Relaxed structures: I4/mmm Rb2HgO2(001) on Pm-3m BaSnO3(100)

5 cells of Rb2HgO2(001) on 5 of BaSnO3(100), with [210] along [012]; the film is strained by +0.9% and +0.9% in the plane and −0.3% along its normal. The learned potential PET-MAD placed the film on the substrate, for up to three pairs of terminations. DFT then relaxed up to 6 Å on each side of the interface, with the rest of the substrate held and the rest of the film rigid, and the same atoms of each slab alone.

The interface (25 Ba, 15 Hg, 105 O, 30 Rb and 25 Sn atoms), relaxed in r2SCAN+rVV10:
200
Lattice="4.1233 8.2465 0 -8.2465 4.1233 0 0 0 53.76" pbc="T T F"
O -2.065 2.06 6.619
O -6.188 6.183 6.619
O -2.065 6.183 6.619
O 2.059 6.183 6.619
O -2.065 10.307 6.619
Ba -8.245 4.122 6.743
Ba -4.122 4.122 6.743
Ba 0.001 4.122 6.743
Ba -4.122 8.245 6.743
Ba 0.001 8.245 6.743
Sn -2.063 2.059 8.658
O 0 2.06 8.679
O -6.184 4.122 8.68
O -2.061 4.122 8.68
Sn -6.186 6.183 8.658
O -4.123 6.183 8.679
Sn -2.063 6.183 8.658
O 0 6.183 8.679
Sn 2.061 6.183 8.658
O -6.184 8.245 8.68
O -2.061 8.245 8.68
O 2.062 8.245 8.68
O -4.123 10.307 8.679
Sn -2.063 10.306 8.658
O 0 10.307 8.679
O -2.063 2.062 10.729
O -6.186 6.185 10.729
O -2.063 6.185 10.729
O 2.061 6.185 10.729
O -2.063 10.309 10.729
Ba -4.126 4.12 10.758
Ba -0.003 4.12 10.758
Ba -4.126 8.244 10.758
Ba -0.002 8.244 10.758
Ba 4.121 8.244 10.758
O -4.123 2.062 12.792
Sn -2.062 2.062 12.792
O 0 2.062 12.792
O -6.185 4.123 12.792
O -2.062 4.123 12.792
O 2.062 4.123 12.792
Sn -6.185 6.185 12.792
O -4.123 6.185 12.792
Sn -2.062 6.185 12.792
O 0 6.185 12.792
Sn 2.062 6.185 12.792
O -2.062 8.247 12.792
O 2.062 8.246 12.792
O -4.123 10.308 12.792
Sn -2.062 10.308 12.792
Ba 0 0 14.854
O -2.062 2.062 14.854
Ba -4.123 4.123 14.854
Ba 0 4.123 14.854
O -6.185 6.185 14.854
O -2.062 6.185 14.854
O 2.062 6.185 14.854
Ba -4.123 8.246 14.854
Ba 0 8.246 14.854
O -2.062 10.308 14.854
O -4.123 2.062 16.915
Sn -2.062 2.062 16.915
O 0 2.062 16.915
O -6.185 4.123 16.915
O -2.062 4.123 16.915
O 2.062 4.123 16.915
Sn -6.185 6.185 16.915
O -4.123 6.185 16.915
Sn -2.062 6.185 16.915
O 0 6.185 16.915
Sn 2.062 6.185 16.915
O -2.062 8.247 16.915
O 2.062 8.246 16.915
O -4.123 10.308 16.915
Sn -2.062 10.308 16.915
Ba 0 0 18.977
O -2.062 2.062 18.977
Ba -4.123 4.123 18.977
Ba 0 4.123 18.977
O -6.185 6.185 18.977
O -2.062 6.185 18.977
O 2.062 6.185 18.977
Ba -4.123 8.246 18.977
Ba 0 8.246 18.977
O -2.062 10.308 18.977
O -6.185 4.125 21.012
Sn -6.183 6.177 21.023
O -4.117 6.187 21.037
Sn -2.053 6.191 21.02
O 0.001 6.188 21.011
Sn 2.052 6.184 21.024
O -6.186 8.241 21.038
O -2.063 8.257 21.034
O -4.133 10.31 21.036
Sn -2.066 10.319 21.022
O -4.118 2.065 21.06
Sn -2.061 2.064 21.076
O -0.006 2.063 21.059
O -2.06 4.12 21.057
O 2.061 8.254 21.063
O -6.194 6.157 23.068
O -2.026 6.186 23.06
O 2.029 6.19 23.073
Ba -4.128 8.252 23.07
O -2.063 10.345 23.066
Ba -0.05 0.051 23.18
O -2.06 2.069 23.22
Ba -4.079 4.08 23.167
Ba -0.044 4.08 23.174
Ba 0.049 8.298 23.173
Sn -2.063 6.221 25.045
Sn -6.154 6.183 25.059
O -4.121 6.233 25.087
Sn 2.056 6.161 25.066
O -6.141 8.247 25.111
O -2.112 8.252 25.088
O -4.127 10.267 25.106
Sn -2.09 10.309 25.054
O 0.05 2.076 25.204
O -6.173 4.125 25.227
O -2.072 4.186 25.189
O -0.004 6.201 25.23
O 2.066 8.207 25.201
O -0.052 10.306 25.192
Sn -2.066 2.081 25.44
O -2.085 2.159 27.505
Rb -4.143 8.377 27.65
Rb -5.048 2.884 27.972
Rb -1.509 5.139 28.045
Rb -7.408 5.789 28.047
Rb 1.385 7.497 27.981
O 1.213 4.6 28.464
O -4.467 5.558 28.459
O -1.305 8.105 28.46
O -3.852 11.296 28.464
Hg -2.122 2.161 29.557
Hg 1.23 4.672 30.413
Hg -4.543 5.577 30.41
Hg -1.326 8.056 30.41
Hg -3.803 11.273 30.412
O -2.131 2.216 31.5
O 1.179 4.729 32.383
O -4.608 5.538 32.379
O -1.293 7.997 32.381
O -3.753 11.313 32.385
Rb 0.769 1.827 32.675
Rb -5.003 2.652 32.675
Rb -1.705 5.125 32.675
Rb 1.594 7.599 32.675
Rb -4.179 8.424 32.675
Rb -2.117 2.239 35.03
Rb 1.181 4.713 35.03
Rb -4.591 5.538 35.03
Rb -1.293 8.012 35.03
Rb -3.767 11.311 35.03
O 0.769 1.826 35.423
O -5.004 2.651 35.423
O -1.705 5.125 35.423
O 1.594 7.599 35.423
O -4.179 8.424 35.423
Hg 0.768 1.826 37.408
Hg -5.005 2.651 37.408
Hg -1.706 5.125 37.408
Hg 1.593 7.599 37.408
Hg -4.18 8.424 37.408
O 0.769 1.826 39.393
O -5.004 2.651 39.393
O -1.705 5.125 39.393
O 1.593 7.599 39.393
O -4.179 8.423 39.393
Rb -2.117 2.239 39.785
Rb 1.181 4.713 39.785
Rb -4.591 5.538 39.785
Rb -1.293 8.012 39.785
Rb -3.766 11.31 39.785
Rb 0.769 1.827 42.14
Rb -5.004 2.652 42.14
Rb -1.705 5.126 42.14
Rb 1.594 7.6 42.14
Rb -4.179 8.424 42.14
O -2.117 2.239 42.533
O 1.181 4.713 42.533
O -4.591 5.537 42.533
O -1.293 8.011 42.533
O -3.766 11.31 42.533
Hg -2.117 2.24 44.502
Hg 1.182 4.714 44.502
Hg -4.591 5.538 44.502
Hg -1.292 8.012 44.502
Hg -3.766 11.311 44.502
O -2.113 2.24 46.471
O 1.186 4.714 46.471
O -4.587 5.539 46.471
O -1.288 8.013 46.471
O -3.762 11.312 46.471
Rb 0.771 1.828 46.932
Rb -5.001 2.653 46.932
Rb -1.703 5.127 46.932
Rb 1.596 7.601 46.932
Rb -4.177 8.425 46.932

The strained slab of I4/mmm Rb2HgO2(001) alone (15 Hg, 30 O and 30 Rb atoms), relaxed in r2SCAN+rVV10:
75
Lattice="4.1233 8.2465 0 -8.2465 4.1233 0 0 0 33.6" pbc="T T F"
Rb 0.768 1.862 7.338
Rb -5.005 2.687 7.338
Rb -1.706 5.16 7.337
Rb 1.592 7.635 7.337
Rb -4.18 8.46 7.337
O -2.116 2.277 7.743
O 1.182 4.751 7.744
O -4.59 5.576 7.744
O -1.292 8.05 7.744
O -3.766 11.348 7.744
Hg -2.123 2.27 9.711
Hg 1.176 4.745 9.711
Hg -4.597 5.569 9.711
Hg -1.298 8.043 9.711
Hg -3.772 11.342 9.711
O -2.13 2.264 11.678
O 1.169 4.738 11.677
O -4.604 5.563 11.678
O -1.305 8.037 11.678
O -3.779 11.336 11.678
Rb 0.759 1.853 12.079
Rb -5.014 2.678 12.079
Rb -1.715 5.152 12.079
Rb 1.584 7.626 12.079
Rb -4.189 8.45 12.079
Rb -2.127 2.265 14.435
Rb 1.171 4.739 14.435
Rb -4.601 5.564 14.435
Rb -1.303 8.038 14.435
Rb -3.777 11.337 14.435
O 0.759 1.853 14.828
O -5.014 2.677 14.828
O -1.715 5.151 14.828
O 1.584 7.625 14.828
O -4.189 8.45 14.828
Hg 0.758 1.853 16.812
Hg -5.015 2.677 16.812
Hg -1.716 5.151 16.812
Hg 1.582 7.625 16.812
Hg -4.19 8.45 16.812
O 0.759 1.852 18.797
O -5.014 2.677 18.797
O -1.715 5.151 18.797
O 1.583 7.625 18.797
O -4.189 8.449 18.797
Rb -2.127 2.265 19.189
Rb 1.171 4.739 19.189
Rb -4.601 5.564 19.189
Rb -1.303 8.038 19.189
Rb -3.777 11.337 19.189
Rb 0.759 1.853 21.545
Rb -5.014 2.678 21.545
Rb -1.715 5.152 21.545
Rb 1.583 7.626 21.545
Rb -4.189 8.45 21.545
O -2.127 2.265 21.938
O 1.171 4.739 21.938
O -4.601 5.564 21.938
O -1.303 8.037 21.938
O -3.777 11.336 21.938
Hg -2.127 2.266 23.906
Hg 1.172 4.74 23.906
Hg -4.601 5.565 23.906
Hg -1.302 8.039 23.906
Hg -3.776 11.337 23.906
O -2.123 2.266 25.876
O 1.176 4.74 25.876
O -4.597 5.565 25.876
O -1.298 8.039 25.876
O -3.772 11.338 25.876
Rb 0.761 1.854 26.337
Rb -5.012 2.679 26.337
Rb -1.713 5.153 26.337
Rb 1.586 7.627 26.337
Rb -4.187 8.451 26.337

The interface (25 Ba, 15 Hg, 105 O, 30 Rb and 25 Sn atoms), relaxed in r2SCAN+rVV10:
200
Lattice="4.1233 8.2465 0 -8.2465 4.1233 0 0 0 53.76" pbc="T T F"
Sn -2.063 2.06 6.736
O -0.001 2.059 6.718
O -6.182 4.122 6.718
O -2.059 4.122 6.718
Sn -6.187 6.184 6.736
O -4.124 6.182 6.718
Sn -2.063 6.184 6.736
O -0.001 6.182 6.718
Sn 2.06 6.184 6.736
O -6.182 8.245 6.718
O -2.059 8.245 6.718
O 2.064 8.245 6.718
O -4.124 10.306 6.718
Sn -2.063 10.307 6.736
O -0.001 10.306 6.718
Ba -4.125 4.12 8.709
Ba -0.002 4.12 8.709
Ba -4.125 8.243 8.709
Ba -0.002 8.243 8.709
Ba 4.122 8.243 8.709
O -2.062 2.061 8.763
O -6.185 6.184 8.763
O -2.062 6.184 8.763
O 2.062 6.184 8.763
O -2.062 10.307 8.763
O -4.123 2.061 10.819
Sn -2.061 2.06 10.825
O 0.001 2.061 10.819
O -6.183 4.122 10.819
O -2.059 4.122 10.819
Sn -6.184 6.183 10.825
O -4.123 6.184 10.819
Sn -2.061 6.183 10.825
O 0.001 6.184 10.819
Sn 2.062 6.183 10.825
O -6.183 8.245 10.819
O -2.059 8.245 10.819
O 2.064 8.245 10.819
O -4.122 10.308 10.819
Sn -2.061 10.306 10.825
Ba 0 0 12.879
O -2.062 2.062 12.879
Ba -4.123 4.123 12.879
Ba 0 4.123 12.879
O -6.185 6.185 12.879
O -2.062 6.185 12.879
O 2.062 6.185 12.879
Ba -4.123 8.246 12.879
Ba 0 8.246 12.879
O -2.062 10.308 12.879
O -4.123 2.062 14.941
Sn -2.062 2.062 14.941
O 0 2.062 14.941
O -6.185 4.123 14.941
O -2.062 4.123 14.941
O 2.062 4.123 14.941
Sn -6.185 6.185 14.941
O -4.123 6.185 14.941
Sn -2.062 6.185 14.941
O 0 6.185 14.941
Sn 2.062 6.185 14.941
O -2.062 8.247 14.941
O 2.062 8.246 14.941
O -4.123 10.308 14.941
Sn -2.062 10.308 14.941
Ba 0 0 17.003
O -2.062 2.062 17.003
Ba -4.123 4.123 17.003
Ba 0 4.123 17.003
O -6.185 6.185 17.003
O -2.062 6.185 17.003
O 2.062 6.185 17.003
Ba -4.123 8.246 17.003
Ba 0 8.246 17.003
O -2.062 10.308 17.003
O -4.123 2.062 19.064
Sn -2.062 2.062 19.064
O 0 2.062 19.064
O -6.185 4.123 19.064
O -2.062 4.123 19.064
O 2.062 4.123 19.064
Sn -6.185 6.185 19.064
O -4.123 6.185 19.064
Sn -2.062 6.185 19.064
O 0 6.185 19.064
Sn 2.062 6.185 19.064
O -2.062 8.247 19.064
O 2.062 8.246 19.064
O -4.123 10.308 19.064
Sn -2.062 10.308 19.064
O -2.057 2.067 21.125
Ba -4.124 4.12 21.104
Ba -0.004 4.128 21.093
O -6.186 6.191 21.123
O -2.058 6.177 21.126
O 2.055 6.186 21.125
Ba -4.116 8.254 21.103
Ba -0.006 8.252 21.108
O -2.064 10.314 21.123
Ba -4.121 12.366 21.1
O -2.058 8.247 23.141
O -4.125 2.081 23.153
Sn -2.085 2.06 23.199
O -0.007 2.07 23.181
O -6.195 4.125 23.167
O -2.055 4.136 23.186
O 2.054 4.122 23.185
Sn -6.176 6.176 23.187
O -4.123 6.186 23.186
Sn -2.063 6.207 23.204
O 0.008 6.178 23.189
Sn 2.069 6.199 23.198
O 2.064 8.254 23.185
O -4.127 10.309 23.156
Sn -2.057 10.302 23.211
Ba -0.005 4.088 25.019
Ba -4.064 4.15 25.129
Ba -8.211 4.184 25.091
Ba -4.216 8.288 25.124
O -2.1 2.09 25.239
O -6.193 6.162 25.231
O -2.047 6.229 25.246
O 2.096 6.195 25.245
Ba 0 8.166 25.179
O -2.073 10.285 25.228
Rb -3.235 2.038 27.965
Rb -5.927 5.374 27.978
Rb 3.133 6.802 28.008
Rb -2.454 7.702 28.017
O 0.334 7.44 28.309
O -5.362 8.16 28.346
O -0.459 1.564 28.391
Rb -0.106 4.537 28.362
O -3.013 4.845 28.373
O -2.162 10.666 28.464
Hg -3.039 4.868 30.341
Hg 0.339 7.457 30.287
Hg -5.369 8.168 30.318
Hg -0.472 1.547 30.356
Hg -2.146 10.679 30.412
O -0.493 1.593 32.323
O -2.98 4.903 32.307
O 0.337 7.391 32.25
O -5.433 8.194 32.283
O -2.139 10.674 32.388
Rb -3.378 2.014 32.704
Rb -0.079 4.488 32.704
Rb -5.852 5.312 32.704
Rb 3.219 6.962 32.704
Rb -2.553 7.786 32.704
Rb -0.492 1.602 35.06
Rb -2.966 4.9 35.06
Rb 0.333 7.374 35.06
Rb -5.44 8.199 35.06
Rb -2.141 10.673 35.06
O -3.378 2.013 35.453
O -0.079 4.487 35.453
O -5.852 5.312 35.453
O 3.219 6.961 35.453
O -2.553 7.786 35.453
Hg -3.379 2.013 37.438
Hg -0.08 4.487 37.438
Hg -5.853 5.312 37.438
Hg 3.218 6.961 37.438
Hg -2.554 7.786 37.438
O -3.378 2.013 39.422
O -0.079 4.487 39.422
O -5.852 5.311 39.422
O 3.219 6.961 39.422
O -2.554 7.785 39.422
Rb -0.492 1.601 39.814
Rb -2.966 4.9 39.814
Rb 0.333 7.374 39.814
Rb -5.439 8.199 39.814
Rb -2.141 10.673 39.814
Rb -3.378 2.014 42.17
Rb -0.079 4.488 42.17
Rb -5.852 5.313 42.17
Rb 3.219 6.962 42.17
Rb -2.553 7.787 42.17
O -0.492 1.601 42.563
O -2.966 4.9 42.563
O 0.333 7.374 42.563
O -5.439 8.198 42.563
O -2.141 10.672 42.563
Hg -0.491 1.602 44.531
Hg -2.965 4.901 44.531
Hg 0.334 7.375 44.531
Hg -5.439 8.199 44.531
Hg -2.14 10.673 44.531
O -0.487 1.603 46.501
O -2.961 4.901 46.501
O 0.337 7.375 46.501
O -5.435 8.2 46.501
O -2.136 10.674 46.501
Rb -3.376 2.015 46.962
Rb -0.077 4.489 46.962
Rb -5.85 5.313 46.962
Rb 3.222 6.963 46.962
Rb -2.551 7.787 46.962
